Relaxed surfaces of TiCoP (Pnma)

Miller indices refer to the conventional cell with roughly a = 6.0 Å, b = 3.5 Å, c = 6.8 Å. A slab's termination, or an adsorbate's site, needn't be the most stable one. Unless it was free, the lattice is the bulk crystal's, which may come from another functional.

A (210) slab (20 Co, 20 P and 20 Ti atoms), relaxed in r2SCAN:
60
Lattice="6.7883 0 0 0 9.2695 0 0 0 25.1533" pbc="T T F"
P 2.552 2.292 7.324
P 0.842 6.927 7.324
Ti 1.288 4.481 7.632
Ti 2.106 9.116 7.632
Co 0.467 1.833 8.04
Co 2.927 6.467 8.04
Co 3.774 3.978 8.175
Co 6.408 8.613 8.175
Ti 4.671 1.39 8.472
P 5.956 3.558 8.478
Ti 5.511 6.025 8.472
P 4.226 8.192 8.478
P 0.802 0.383 9.677
P 2.592 5.018 9.677
Ti 2.168 2.525 9.862
Ti 1.227 7.16 9.862
Co 0.417 4.494 10.192
Co 2.977 9.128 10.192
Co 6.346 2.083 10.378
Co 3.836 6.718 10.378
Ti 4.638 4.031 10.725
Ti 5.544 8.666 10.725
P 4.211 1.564 10.94
P 5.972 6.199 10.94
P 0.812 3.064 11.931
P 2.582 7.698 11.931
Ti 1.212 0.581 12.114
Ti 2.183 5.216 12.114
Co 2.973 2.561 12.512
Co 0.421 7.196 12.512
Co 3.815 0.131 12.641
Co 6.367 4.766 12.641
Ti 5.577 2.112 13.039
Ti 4.606 6.746 13.039
P 4.206 4.264 13.222
P 5.976 8.898 13.222
P 2.578 1.128 14.213
P 0.817 5.763 14.213
Ti 1.244 3.296 14.428
Ti 2.15 7.931 14.428
Co 0.442 0.61 14.775
Co 2.952 5.244 14.775
Co 3.811 2.834 14.962
Co 6.371 7.468 14.962
Ti 4.621 0.167 15.291
Ti 5.562 4.802 15.291
P 5.986 2.309 15.477
P 4.197 6.944 15.477
Ti 2.117 1.303 16.681
P 2.562 3.77 16.675
Ti 1.277 5.937 16.681
P 0.832 8.404 16.675
Co 0.38 3.349 16.979
Co 3.014 7.984 16.979
Co 6.321 0.86 17.113
Co 3.862 5.495 17.113
Ti 4.682 2.846 17.521
Ti 5.5 7.481 17.521
P 4.236 0.401 17.829
P 5.946 5.035 17.829

A (112) slab (20 Co, 20 P and 20 Ti atoms), relaxed in r2SCAN:
60
Lattice="6.9632 0 0 -3.3789 9.1187 0 0 0 24.9595" pbc="T T F"
P 1.992 2.072 7.397
P -0.77 4.417 7.365
Co 0.588 6.149 7.607
Ti 3.899 3.632 7.75
Ti 2.414 8.173 7.885
Co 1.46 0.051 8.007
Co 3.916 1.089 8.075
Ti -0.484 1.999 8.188
P 2.654 5.728 8.345
Ti -1.938 6.424 8.308
P -0.021 8.098 8.301
Co 1.269 3.918 8.445
Co -1.053 4.16 9.618
P 0.126 0.068 9.697
P 4.534 2.416 9.754
Ti 2.117 1.682 9.94
Ti 0.685 6.178 9.97
Co 3.305 7.052 10.182
Co -1.302 8.133 10.215
Ti 1.294 9.039 10.384
Ti 3.236 4.43 10.496
P 0.863 3.715 10.679
Co -0.517 1.941 10.806
P -1.725 6.018 10.776
Co 4.106 2.119 11.881
P 1.934 7.164 11.94
P 2.725 0.366 11.972
Ti -3.051 8.756 12.196
Ti -1.117 4.11 12.282
Co 1.522 5.036 12.445
Co 3.855 6.115 12.514
Ti -0.469 7.041 12.678
Ti 1.464 2.396 12.763
P 6.031 1.666 12.988
P 3.443 3.987 13.02
Co 1.27 9.032 13.078
Co 2.31 0.091 14.153
P 0.138 5.134 14.183
P -2.449 7.436 14.281
Ti 2.141 6.722 14.464
Ti 4.083 2.112 14.576
Co -0.285 3.018 14.744
Co 2.072 4.099 14.778
Ti 6.638 0.351 15.02
Ti 4.691 4.973 14.99
P 0.842 8.736 15.205
P 1.666 1.965 15.263
Co -0.534 6.992 15.342
Co 4.108 7.233 16.514
P 2.723 5.423 16.615
P 5.397 3.053 16.658
Ti 0.351 4.727 16.652
Ti 2.277 0.034 16.772
Co 4.839 0.944 16.885
Co 0.332 1.981 16.953
Ti 2.963 2.978 17.074
Ti 1.477 7.52 17.209
Co 4.789 5.002 17.353
P -0.816 6.734 17.594
P 3.384 9.079 17.563

A (101) slab (12 Co, 12 P and 12 Ti atoms), relaxed in r2SCAN:
36
Lattice="3.5326 0 0 0 9.0602 0 0 0 26.8639" pbc="T T F"
P 0.883 6.648 7.293
Ti 2.649 8.544 7.552
Ti 0.883 4.137 7.695
P 0.883 1.124 8.203
Co 2.649 2.336 8.167
Co 2.649 6.186 8.587
Co 0.883 7.928 9.252
P 2.649 4.1 9.456
Co 0.883 2.794 9.895
Ti 2.649 0.824 10.245
Ti 0.883 5.536 10.494
P 2.649 7.38 10.509
P 0.883 1.67 11.846
Ti 2.649 3.525 11.896
Ti 0.883 8.243 12.077
Co 2.649 6.288 12.526
P 0.883 4.982 12.938
Co 2.649 1.115 13.077
Co 0.883 2.859 13.787
P 2.649 8.052 13.926
Co 0.883 6.746 14.338
Ti 2.649 4.792 14.787
Ti 0.883 0.449 14.968
P 2.649 2.304 15.018
P 0.883 5.654 16.355
Ti 2.649 7.498 16.369
Ti 0.883 3.15 16.619
Co 2.649 1.18 16.969
P 0.883 8.934 17.408
Co 2.649 5.106 17.612
Co 0.883 6.848 18.277
Co 0.883 1.638 18.697
P 2.649 2.85 18.661
Ti 2.649 8.898 19.169
Ti 0.883 4.49 19.312
P 2.649 6.386 19.571

A (013) slab (24 Co, 24 P and 24 Ti atoms), relaxed in r2SCAN:
72
Lattice="6.0005 0 0 0 12.5854 0 0 0 25.0385" pbc="T T F"
P 1.624 1.749 7.448
P 1.377 8.042 7.448
Ti 0.089 5.893 7.545
Ti 2.912 12.185 7.545
Co 2.134 3.921 7.837
Co 0.867 10.213 7.837
P 4.368 4.19 7.853
P 4.633 10.483 7.853
Co 3.772 2.037 7.974
Co 5.229 8.33 7.974
Ti 5.898 0.059 8.181
Ti 3.102 6.352 8.181
Ti 0.133 2.898 9.132
Ti 2.867 9.191 9.132
P 1.39 5.123 9.503
P 1.61 11.415 9.503
Co 2.153 0.967 9.567
Co 0.847 7.26 9.567
P 4.403 1.173 9.843
Co 5.162 5.323 9.807
P 4.598 7.466 9.843
Co 3.839 11.615 9.807
Ti 3.151 3.424 10.073
Ti 5.85 9.716 10.073
Ti 2.872 6.216 11.164
Ti 0.128 12.509 11.164
P 1.379 2.139 11.346
P 1.621 8.431 11.346
Co 0.831 4.275 11.437
Co 2.169 10.568 11.437
Co 5.162 2.336 11.663
Co 3.839 8.629 11.663
P 4.606 4.504 11.803
P 4.394 10.796 11.803
Ti 3.14 0.445 11.966
Ti 5.861 6.738 11.966
Ti 2.861 3.216 13.072
Ti 0.14 9.509 13.072
P 1.606 5.451 13.235
P 1.394 11.743 13.235
Co 0.839 1.325 13.376
Co 2.162 7.618 13.376
Co 3.832 5.679 13.602
Co 5.169 11.972 13.602
P 4.621 1.523 13.693
P 4.38 7.815 13.693
Ti 5.872 3.738 13.874
Ti 3.128 10.031 13.874
Ti 2.849 0.238 14.966
Ti 0.151 6.531 14.966
P 1.597 2.489 15.195
Co 2.162 4.631 15.231
P 1.403 8.781 15.195
Co 0.839 10.924 15.231
Co 3.848 2.695 15.471
P 4.391 4.832 15.536
Co 5.153 8.987 15.471
P 4.61 11.124 15.536
Ti 5.867 0.763 15.907
Ti 3.134 7.056 15.907
Ti 0.102 3.602 16.857
Ti 2.898 9.895 16.857
Co 2.228 1.625 17.065
Co 0.772 7.917 17.065
P 1.367 5.764 17.185
Co 5.134 6.034 17.202
P 1.633 12.057 17.185
Co 3.867 12.326 17.202
Ti 3.089 4.061 17.494
Ti 5.912 10.354 17.494
P 4.377 1.912 17.59
P 4.624 8.205 17.59
